Relaxed structures: Pm-3m Ca3BiN(100) on Fm-3m CaTe(100)

4 cells of Ca3BiN(100) on 5 of CaTe(100), with [010] along [01-3]; the film is strained by +3.1% and +3.1% in the plane and −1.2% along its normal. The learned potential PET-MAD placed the film on the substrate, for up to three pairs of terminations. DFT then relaxed up to 6 Å on each side of the interface, with the rest of the substrate held and the rest of the film rigid, and the same atoms of each slab alone.

The interface (20 Bi, 90 Ca, 20 N and 30 Te atoms), relaxed in r2SCAN+rVV10:
160
Lattice="4.497 8.994 0 -8.994 4.497 0 0 0 56" pbc="T T F"
Te -8.991 4.496 6.766
Te -4.494 4.496 6.766
Te 0.003 4.496 6.766
Te -4.494 8.993 6.766
Te 0.003 8.993 6.766
Ca -2.244 2.248 6.931
Ca -6.741 6.745 6.931
Ca -2.244 6.745 6.931
Ca 2.253 6.745 6.931
Ca -2.244 11.242 6.931
Te -2.246 2.25 10.024
Ca -8.987 4.5 9.972
Ca -4.49 4.5 9.972
Ca 0.007 4.5 9.972
Te -6.743 6.747 10.024
Te -2.246 6.747 10.024
Te 2.251 6.747 10.024
Ca -4.49 8.997 9.972
Ca 0.007 8.997 9.972
Te -2.246 11.244 10.024
Te 0 0 13.177
Ca -2.248 2.248 13.177
Te -4.497 4.497 13.177
Te 0 4.497 13.177
Ca -6.745 6.745 13.177
Ca -2.248 6.745 13.177
Ca 2.248 6.745 13.177
Te -4.497 8.994 13.177
Te 0 8.994 13.177
Ca -2.248 11.242 13.177
Ca 0 0 16.357
Te -2.248 2.248 16.357
Ca -4.497 4.497 16.357
Ca 0 4.497 16.357
Te -6.745 6.745 16.357
Te -2.248 6.745 16.357
Te 2.248 6.745 16.357
Ca -4.497 8.994 16.357
Ca 0 8.994 16.357
Te -2.248 11.242 16.357
Ca -6.751 6.772 19.421
Ca -2.258 2.298 19.527
Te -4.459 9.007 19.549
Te 0.007 8.979 19.506
Te 4.481 8.967 19.454
Ca -2.202 11.254 19.534
Te -4.511 4.513 19.569
Te -0.002 4.487 19.57
Ca -2.225 6.689 19.577
Ca 2.215 6.691 19.603
Ca -4.489 13.419 22.444
Te -6.809 6.792 22.468
Ca 0.036 8.918 22.579
Te -2.366 2.201 22.689
Ca -4.475 9.019 22.653
Te -2.171 6.785 22.818
Te -2.224 11.226 22.822
Ca -4.563 4.778 22.926
Te 2.316 6.778 22.963
Ca 0.067 4.329 23.306
N -4.76 5.129 25.276
N -0.366 3.521 25.378
Ca -1.331 1.583 25.518
Ca -2.346 4.912 25.462
Ca -6.584 6.651 25.462
Ca -5.719 3.214 25.638
Bi -8.132 4.365 27.521
Ca 0.076 3.724 27.627
Bi -3.619 2.036 27.724
Ca -4.531 5.651 27.75
Ca 1.995 7.567 27.753
Bi -5.701 8.868 27.759
Ca -2.513 9.75 27.834
Bi -1.297 6.702 27.906
Ca -1.262 1.05 29.96
Ca -5.787 3.259 30.041
N 2.09 7.722 30.049
N -0.151 3.271 30.09
Ca -2.389 4.353 30.086
N -4.679 5.476 30.099
Ca -6.927 6.631 30.053
Ca -0.152 8.871 30.12
N -2.438 9.995 30.088
Ca -4.669 11.121 30.089
Ca 0.962 5.499 30.206
Ca -3.557 7.719 30.201
Bi -3.537 2.123 32.503
Ca -0.165 3.247 32.503
Bi -8.034 4.372 32.503
Ca -4.662 5.496 32.503
Bi -1.289 6.62 32.503
Ca 2.084 7.744 32.503
Bi -5.786 8.869 32.503
Ca -2.413 9.993 32.503
Ca -1.289 0.999 34.912
Ca -5.786 3.247 34.912
N -0.165 3.247 34.912
Ca -2.413 4.372 34.912
N -4.662 5.496 34.912
Ca 0.96 5.496 34.912
Ca -6.91 6.62 34.912
Ca -3.537 7.744 34.912
N 2.084 7.744 34.912
Ca -0.165 8.869 34.912
N -2.413 9.993 34.912
Ca -4.662 11.117 34.912
Bi -3.537 2.123 37.321
Ca -0.165 3.247 37.321
Bi -8.034 4.372 37.321
Ca -4.662 5.496 37.321
Bi -1.289 6.62 37.321
Ca 2.084 7.744 37.321
Bi -5.786 8.869 37.321
Ca -2.413 9.993 37.321
Ca -1.289 0.999 39.73
Ca -5.786 3.247 39.73
N -0.165 3.247 39.73
Ca -2.413 4.372 39.73
N -4.662 5.496 39.73
Ca 0.96 5.496 39.73
Ca -6.91 6.62 39.73
Ca -3.537 7.744 39.73
N 2.084 7.744 39.73
Ca -0.165 8.869 39.73
N -2.413 9.993 39.73
Ca -4.662 11.117 39.73
Bi -3.537 2.123 42.139
Ca -0.165 3.247 42.139
Bi -8.034 4.372 42.139
Ca -4.662 5.496 42.139
Bi -1.289 6.62 42.139
Ca 2.084 7.744 42.139
Bi -5.786 8.869 42.139
Ca -2.413 9.993 42.139
Ca -1.299 0.979 44.431
Ca -5.796 3.228 44.431
Ca -2.407 4.381 44.532
Ca -6.904 6.629 44.532
N 2.078 7.736 44.512
N -2.419 9.985 44.512
N -0.167 3.246 44.567
N -4.664 5.495 44.567
Ca 0.978 5.532 44.639
Ca -3.519 7.78 44.639
Ca -0.169 8.856 44.559
Ca -4.666 11.104 44.559
Bi -3.513 2.173 46.796
Ca -0.259 3.055 46.832
Bi -8.01 4.421 46.796
Ca -4.756 5.303 46.832
Ca 2.257 8.087 46.957
Ca -2.24 10.335 46.957
Bi -1.334 6.541 47.089
Bi -5.831 8.789 47.089
Ca 1.102 5.793 49.163
N 2.041 7.671 49.199
Ca -3.395 8.042 49.163
N -2.456 9.92 49.199
Ca 0.012 9.226 49.25
Ca -4.485 11.475 49.25

The strained slab of Pm-3m Ca3BiN(100) alone (20 Bi, 60 Ca and 20 N atoms), relaxed in r2SCAN+rVV10:
100
Lattice="4.497 8.994 0 -8.994 4.497 0 0 0 38.4" pbc="T T F"
N -0.303 3.173 7.33
Ca -2.189 4.667 7.267
N -4.801 5.421 7.329
Ca -6.688 6.915 7.267
Ca -1.173 1.26 7.419
Ca -5.67 3.508 7.419
Bi -3.599 2.027 9.451
Bi -8.097 4.275 9.451
Ca 0.03 3.582 9.56
Ca -4.466 5.831 9.56
Bi -1.255 6.662 9.71
Ca 1.993 7.544 9.692
Bi -5.752 8.911 9.71
Ca -2.504 9.792 9.692
Ca -1.266 1.03 11.874
Ca -5.764 3.279 11.874
N -0.164 3.236 11.986
Ca -2.404 4.363 11.952
N -4.661 5.485 11.986
Ca -6.9 6.612 11.951
N 2.083 7.731 11.958
Ca -0.159 8.864 11.992
N -2.414 9.98 11.958
Ca -4.656 11.112 11.992
Ca 0.957 5.475 12.082
Ca -3.54 7.723 12.082
Bi -3.533 2.114 14.384
Ca -0.16 3.238 14.384
Bi -8.03 4.363 14.384
Ca -4.657 5.487 14.384
Bi -1.284 6.611 14.384
Ca 2.088 7.735 14.384
Bi -5.781 8.86 14.384
Ca -2.409 9.984 14.384
Ca -1.284 0.99 16.793
Ca -5.781 3.238 16.793
N -0.16 3.238 16.793
Ca -2.409 4.363 16.793
N -4.657 5.487 16.793
Ca 0.964 5.487 16.793
Ca -6.906 6.611 16.793
Ca -3.533 7.735 16.793
N 2.088 7.735 16.793
Ca -0.16 8.86 16.793
N -2.409 9.984 16.793
Ca -4.657 11.108 16.793
Bi -3.533 2.114 19.202
Ca -0.16 3.238 19.202
Bi -8.03 4.363 19.202
Ca -4.657 5.487 19.202
Bi -1.284 6.611 19.202
Ca 2.088 7.735 19.202
Bi -5.781 8.86 19.202
Ca -2.409 9.984 19.202
Ca -1.284 0.99 21.611
Ca -5.781 3.238 21.611
N -0.16 3.238 21.611
Ca -2.409 4.363 21.611
N -4.657 5.487 21.611
Ca 0.964 5.487 21.611
Ca -6.906 6.611 21.611
Ca -3.533 7.735 21.611
N 2.088 7.735 21.611
Ca -0.16 8.86 21.611
N -2.409 9.984 21.611
Ca -4.657 11.108 21.611
Bi -3.533 2.114 24.02
Ca -0.16 3.238 24.02
Bi -8.03 4.363 24.02
Ca -4.657 5.487 24.02
Bi -1.284 6.611 24.02
Ca 2.088 7.735 24.02
Bi -5.781 8.86 24.02
Ca -2.409 9.984 24.02
Ca -1.294 0.97 26.311
Ca -5.792 3.219 26.311
N -0.162 3.237 26.447
Ca -2.403 4.372 26.413
N -4.659 5.486 26.447
Ca -6.9 6.62 26.413
N 2.082 7.727 26.393
Ca -0.165 8.847 26.44
N -2.415 9.976 26.393
Ca -4.662 11.095 26.44
Ca 0.983 5.523 26.519
Ca -3.514 7.771 26.519
Bi -3.509 2.164 28.676
Ca -0.254 3.046 28.713
Bi -8.006 4.412 28.676
Ca -4.751 5.294 28.713
Ca 2.261 8.078 28.838
Ca -2.236 10.326 28.838
Bi -1.33 6.532 28.97
Bi -5.827 8.78 28.97
Ca 1.107 5.784 31.044
Ca -3.39 8.033 31.044
N 2.045 7.662 31.08
Ca 0.017 9.217 31.131
N -2.452 9.911 31.08
Ca -4.48 11.466 31.131

The interface (20 Bi, 90 Ca, 20 N and 30 Te atoms), relaxed in r2SCAN+rVV10:
160
Lattice="4.497 8.994 0 -8.994 4.497 0 0 0 56" pbc="T T F"
Te -8.991 4.496 6.654
Te -4.494 4.496 6.654
Te 0.003 4.496 6.654
Te -4.494 8.993 6.654
Te 0.003 8.993 6.654
Ca -2.244 2.248 6.819
Ca -6.741 6.745 6.819
Ca -2.244 6.745 6.819
Ca 2.253 6.745 6.819
Ca -2.244 11.242 6.819
Te -2.246 2.25 9.912
Ca -8.987 4.5 9.86
Ca -4.49 4.5 9.86
Ca 0.007 4.5 9.86
Te -6.743 6.747 9.912
Te -2.246 6.747 9.912
Te 2.251 6.747 9.912
Ca -4.49 8.997 9.86
Ca 0.007 8.997 9.86
Te -2.246 11.244 9.912
Te 0 0 13.065
Ca -2.248 2.248 13.065
Te -4.497 4.497 13.065
Te 0 4.497 13.065
Ca -6.745 6.745 13.065
Ca -2.248 6.745 13.065
Ca 2.248 6.745 13.065
Te -4.497 8.994 13.065
Te 0 8.994 13.065
Ca -2.248 11.242 13.065
Ca 0 0 16.245
Te -2.248 2.248 16.245
Ca -4.497 4.497 16.245
Ca 0 4.497 16.245
Te -6.745 6.745 16.245
Te -2.248 6.745 16.245
Te 2.248 6.745 16.245
Ca -4.497 8.994 16.245
Ca 0 8.994 16.245
Te -2.248 11.242 16.245
Ca -6.715 6.786 19.281
Ca -2.243 2.223 19.434
Te -4.508 4.524 19.42
Te -0.01 4.452 19.433
Ca 2.277 6.713 19.381
Te -4.507 8.959 19.449
Te 0.024 8.99 19.416
Ca -2.268 11.2 19.389
Te -8.945 4.54 19.472
Ca -2.26 6.79 19.476
Te 2.202 6.564 22.421
Ca -4.43 4.572 22.503
Te -2.106 11.315 22.459
Ca -0.067 4.616 22.557
Ca 0.002 8.912 22.634
Te -2.102 2.252 22.666
Te -2.314 6.759 22.703
Ca -4.536 13.184 22.654
Ca -4.308 9.206 23.618
Te -6.514 6.455 24.406
Ca -6.369 3.356 25.526
Ca -1.894 1.11 25.577
Bi -0.503 9.397 25.703
Bi -4.964 11.662 25.67
Ca -6.173 9.252 27.594
Ca -5.096 5.959 27.711
Ca -1.679 7.048 27.676
Ca 1.552 7.837 27.698
N -1.597 1.545 27.779
N -6.092 3.753 27.787
Ca -2.916 10.155 27.76
Ca -8.448 4.682 27.918
N 0.517 5.761 27.936
N -3.977 8.05 27.909
Ca -4.017 2.41 27.976
Ca -0.534 3.661 28.005
Ca -1.715 1.297 30.219
Ca -6.194 3.622 30.212
Bi -2.83 4.742 30.164
Ca 0.582 5.873 30.244
Bi -7.302 6.972 30.175
Ca -3.972 8.075 30.218
Bi -5.07 11.475 30.244
Bi -0.571 9.212 30.268
N -1.696 1.352 32.625
Ca -3.944 2.476 32.625
N -6.193 3.6 32.625
Ca -0.571 3.6 32.625
Ca -8.441 4.724 32.625
Ca -5.068 5.849 32.625
N 0.553 5.849 32.625
Ca -1.696 6.973 32.625
N -3.944 8.097 32.625
Ca 1.677 8.097 32.625
Ca -6.193 9.221 32.625
Ca -2.82 10.346 32.625
Ca -1.696 1.352 35.034
Ca -6.193 3.6 35.034
Bi -2.82 4.724 35.034
Ca 0.553 5.849 35.034
Bi -7.317 6.973 35.034
Ca -3.944 8.097 35.034
Bi -0.571 9.221 35.034
Bi -5.068 11.47 35.034
N -1.696 1.352 37.443
Ca -3.944 2.476 37.443
N -6.193 3.6 37.443
Ca -0.571 3.6 37.443
Ca -8.441 4.724 37.443
Ca -5.068 5.849 37.443
N 0.553 5.849 37.443
Ca -1.696 6.973 37.443
N -3.944 8.097 37.443
Ca 1.677 8.097 37.443
Ca -6.193 9.221 37.443
Ca -2.82 10.346 37.443
Ca -1.696 1.352 39.852
Ca -6.193 3.6 39.852
Bi -2.82 4.724 39.852
Ca 0.553 5.849 39.852
Bi -7.317 6.973 39.852
Ca -3.944 8.097 39.852
Bi -0.571 9.221 39.852
Bi -5.068 11.47 39.852
N -1.696 1.352 42.261
Ca -3.944 2.476 42.261
N -6.193 3.6 42.261
Ca -0.571 3.6 42.261
Ca -8.441 4.724 42.261
Ca -5.068 5.849 42.261
N 0.553 5.849 42.261
Ca -1.696 6.973 42.261
N -3.944 8.097 42.261
Ca 1.677 8.097 42.261
Ca -6.193 9.221 42.261
Ca -2.82 10.346 42.261
Ca -1.664 1.409 44.648
Ca -6.161 3.658 44.648
Bi -2.822 4.721 44.627
Bi -7.319 6.97 44.627
Ca 0.526 5.792 44.686
Ca -3.971 8.04 44.686
Bi -0.575 9.216 44.681
Bi -5.072 11.464 44.681
Ca 1.712 8.164 46.846
Ca -2.785 10.413 46.846
N -1.737 1.276 46.957
N -6.234 3.524 46.957
Ca -1.742 6.879 47.001
Ca -6.239 9.127 47.001
N 0.66 6.061 47.159
N -3.837 8.309 47.159
Ca -3.902 2.556 47.263
Ca -0.692 3.353 47.292
Ca -8.399 4.805 47.263
Ca -5.189 5.602 47.292
Bi -2.705 4.951 49.37
Ca 0.403 5.559 49.373
Bi -7.202 7.199 49.37
Ca -4.094 7.808 49.373

The strained slab of Pm-3m Ca3BiN(100) alone (20 Bi, 60 Ca and 20 N atoms), relaxed in r2SCAN+rVV10:
100
Lattice="4.497 8.994 0 -8.994 4.497 0 0 0 38.4" pbc="T T F"
Ca -1.838 1.019 7.253
Ca -6.339 3.259 7.252
Bi -0.448 9.413 7.267
Bi -4.949 11.665 7.266
Ca 1.572 7.836 9.343
Ca -2.931 10.075 9.332
Ca -1.62 7.058 9.425
Ca -6.126 9.31 9.426
N -1.58 1.536 9.475
N -6.075 3.787 9.472
Ca -8.475 4.604 9.65
Ca -3.981 2.356 9.65
N 0.53 5.761 9.701
N -3.966 8.014 9.704
Ca -0.522 3.652 9.791
Ca -5.017 5.903 9.789
Ca -1.708 1.279 11.968
Ca -6.206 3.527 11.966
Bi -2.804 4.708 11.953
Ca 0.604 5.902 12.003
Bi -7.302 6.957 11.953
Ca -3.892 8.153 12.002
Bi -0.552 9.212 12.006
Bi -5.05 11.462 12.006
N -1.679 1.337 14.385
Ca -3.928 2.462 14.385
N -6.176 3.586 14.385
Ca -0.555 3.586 14.385
Ca -8.425 4.71 14.385
Ca -5.052 5.835 14.385
N 0.569 5.834 14.385
Ca -1.679 6.959 14.385
N -3.928 8.083 14.385
Ca 1.694 8.083 14.385
Ca -6.176 9.207 14.385
Ca -2.803 10.332 14.385
Ca -1.679 1.337 16.794
Ca -6.176 3.586 16.794
Bi -2.803 4.71 16.794
Ca 0.569 5.834 16.794
Bi -7.3 6.959 16.794
Ca -3.928 8.083 16.794
Bi -0.555 9.207 16.794
Bi -5.052 11.456 16.794
N -1.679 1.337 19.203
Ca -3.928 2.462 19.203
N -6.176 3.586 19.203
Ca -0.555 3.586 19.203
Ca -8.425 4.71 19.203
Ca -5.052 5.835 19.203
N 0.569 5.834 19.203
Ca -1.679 6.959 19.203
N -3.928 8.083 19.203
Ca 1.694 8.083 19.203
Ca -6.176 9.207 19.203
Ca -2.803 10.332 19.203
Ca -1.679 1.337 21.612
Ca -6.176 3.586 21.612
Bi -2.803 4.71 21.612
Ca 0.569 5.834 21.612
Bi -7.3 6.959 21.612
Ca -3.928 8.083 21.612
Bi -0.555 9.207 21.612
Bi -5.052 11.456 21.612
N -1.679 1.337 24.021
Ca -3.928 2.462 24.021
N -6.176 3.586 24.021
Ca -0.555 3.586 24.021
Ca -8.425 4.71 24.021
Ca -5.052 5.835 24.021
N 0.569 5.834 24.021
Ca -1.679 6.959 24.021
N -3.928 8.083 24.021
Ca 1.694 8.083 24.021
Ca -6.176 9.207 24.021
Ca -2.803 10.332 24.021
Ca -1.648 1.395 26.408
Ca -6.145 3.643 26.408
Bi -2.806 4.707 26.387
Ca 0.542 5.778 26.445
Bi -7.303 6.956 26.387
Ca -3.955 8.026 26.445
Bi -0.558 9.202 26.441
Bi -5.056 11.45 26.441
Ca 1.729 8.15 28.606
Ca -2.768 10.399 28.606
N -1.721 1.262 28.716
N -6.218 3.51 28.716
Ca -1.725 6.865 28.761
Ca -6.222 9.113 28.761
N 0.676 6.047 28.919
N -3.821 8.295 28.919
Ca -3.886 2.542 29.023
Ca -8.383 4.791 29.023
Ca -0.676 3.339 29.052
Ca -5.173 5.588 29.052
Bi -2.688 4.937 31.13
Ca 0.42 5.545 31.133
Bi -7.185 7.185 31.13
Ca -4.077 7.794 31.133
